Relaxed structures: Rb5Sr2Bi3

In Rb5Sr2Bi3, every Rb atom was replaced by Na, K or Cs. Each began in the structure of Rb5Sr2Bi3, and the atoms and the lattice relaxed within its symmetry.

Rb5Sr2Bi3 (I4/mmm), relaxed in r2SCAN (VASP):
{"group": "I4/mmm", "cell": {"a": 5.925, "c": 27.15}, "sites": [["Bi", "2a", 0, 0, 0], ["Bi", "4e", 0, 0, 0.3144], ["Rb", "2b", 0, 0, 0.5], ["Rb", "8g", 0, 0.5, 0.0954], ["Sr", "4d", 0, 0.5, 0.25]]}

Na5Sr2Bi3 (I4/mmm), relaxed in PBEsol (VASP):
{"group": "I4/mmm", "cell": {"a": 5.468, "c": 23.065}, "sites": [["Bi", "2a", 0, 0, 0], ["Bi", "4e", 0, 0, 0.3339], ["Na", "2b", 0, 0, 0.5], ["Na", "8g", 0, 0.5, 0.0854], ["Sr", "4d", 0, 0.5, 0.25]]}

K5Sr2Bi3 (I4/mmm), relaxed in r2SCAN (VASP):
{"group": "I4/mmm", "cell": {"a": 5.807, "c": 26.017}, "sites": [["Bi", "2a", 0, 0, 0], ["Bi", "4e", 0, 0, 0.3196], ["K", "2b", 0, 0, 0.5], ["K", "8g", 0, 0.5, 0.0928], ["Sr", "4d", 0, 0.5, 0.25]]}

Cs5Sr2Bi3 (I4/mmm), relaxed in r2SCAN (VASP):
{"group": "I4/mmm", "cell": {"a": 6.035, "c": 28.244}, "sites": [["Bi", "2a", 0, 0, 0], ["Bi", "4e", 0, 0, 0.3096], ["Cs", "2b", 0, 0, 0.5], ["Cs", "8g", 0, 0.5, 0.0977], ["Sr", "4d", 0, 0.5, 0.25]]}

Cs5Sr2Bi3 (I4/mmm), relaxed in PBEsol (VASP):
{"group": "I4/mmm", "cell": {"a": 5.956, "c": 27.701}, "sites": [["Bi", "2a", 0, 0, 0], ["Bi", "4e", 0, 0, 0.3105], ["Cs", "2b", 0, 0, 0.5], ["Cs", "8g", 0, 0.5, 0.0979], ["Sr", "4d", 0, 0.5, 0.25]]}

K5Sr2Bi3 (I4/mmm), held on the lattice of Rb5Sr2Bi3, relaxed in r2SCAN (VASP):
{"group": "I4/mmm", "cell": {"a": 5.925, "c": 27.152}, "sites": [["Bi", "2a", 0, 0, 0], ["Bi", "4e", 0, 0, 0.3172], ["K", "2b", 0, 0, 0.5], ["K", "8g", 0, 0.5, 0.0942], ["Sr", "4d", 0, 0.5, 0.25]]}

K5Sr2Bi3 (I4/mmm), held on the lattice of Rb5Sr2Bi3, relaxed in PBEsol (VASP):
{"group": "I4/mmm", "cell": {"a": 5.862, "c": 26.912}, "sites": [["Bi", "2a", 0, 0, 0], ["Bi", "4e", 0, 0, 0.3171], ["K", "2b", 0, 0, 0.5], ["K", "8g", 0, 0.5, 0.0949], ["Sr", "4d", 0, 0.5, 0.25]]}
